Relaxed point defects in NiPdTi6 (F4132)

Each is one defect in a periodic cell, named by the atoms that it adds and removes. Nearby atoms may have rearranged, and its site needn't be the most stable one. Unless it was free, the lattice is the bulk crystal's, which may come from another functional.

One Ni vacancy (Ni7Pd8Ti48, net moment 1.2 μB), relaxed in r2SCAN:
63
Lattice="10.0239 0 0 -5.012 -5.0088 9.8883 0 -20.0496 19.7695" pbc="T T T"
Pd 5.001 -0.004 0.006
Ti -0.035 -2.578 3.634
Ti 5.038 -2.557 3.672
Ti 2.45 -3.762 4.896
Ti 7.575 -3.783 4.856
Ti -1.197 -5.086 7.338
Ti 1.224 -4.96 7.337
Ti 3.654 -4.906 7.336
Ti 6.366 -4.892 7.355
Ti 5.262 -7.462 7.614
Ti 0.008 -7.577 8.646
Ti 4.993 -5.193 9.675
Ti 7.536 -8.808 9.774
Ti -2.477 -6.316 9.781
Ti 2.447 -8.819 9.859
Ti 2.403 -6.301 9.919
Ti 4.968 -7.611 10.88
Ti 0.01 -7.608 11.144
Ti -1.255 -10.181 12.337
Ti 1.233 -10.119 12.334
Ti 3.728 -9.967 12.326
Ti 6.268 -10.021 12.322
Pd -2.507 -7.557 12.299
Ni 2.486 -7.573 12.334
Pd 2.473 -12.557 12.382
Ti 5.03 -12.505 13.519
Ti -0.031 -12.662 14.017
Ti 7.46 -13.803 14.764
Ti -2.581 -11.269 14.783
Ni 5.016 -10.016 14.769
Ti 2.541 -13.809 14.858
Ti 2.546 -11.295 14.886
Pd 0.001 -10.064 14.863
Ti 5.037 -12.513 15.997
Ti -1.272 -15.079 17.21
Ti 1.271 -15.118 17.21
Ni 2.693 -12.546 17.25
Ti 6.268 -15.091 17.289
Ti 3.783 -14.975 17.294
Pd -2.507 -12.52 17.269
Ti -0.058 -17.554 18.494
Ti 5.023 -17.528 18.501
Ti 7.501 -18.77 19.747
Ti -2.59 -16.299 19.705
Pd -0.002 -15.039 19.664
Ti 2.505 -18.775 19.803
Ti 2.596 -16.285 19.757
Ni 5.013 -15.087 19.761
Ti 0.027 -17.528 21.008
Ti 4.966 -17.57 21.091
Ti -1.3 -20.2 22.169
Ti 1.275 -20.119 22.17
Ni 2.531 -17.557 22.247
Ti 3.759 -19.984 22.294
Ti 6.232 -20.034 22.323
Ti -2.539 -21.332 24.648
Ti 2.541 -21.322 24.703
Pd 0 -20.076 24.651
Ni 5.012 -20.117 24.733
Ti 0.018 -22.566 25.914
Ti 4.956 -22.527 25.919
Pd -2.475 -22.542 27.147
Ni 2.453 -22.535 27.131
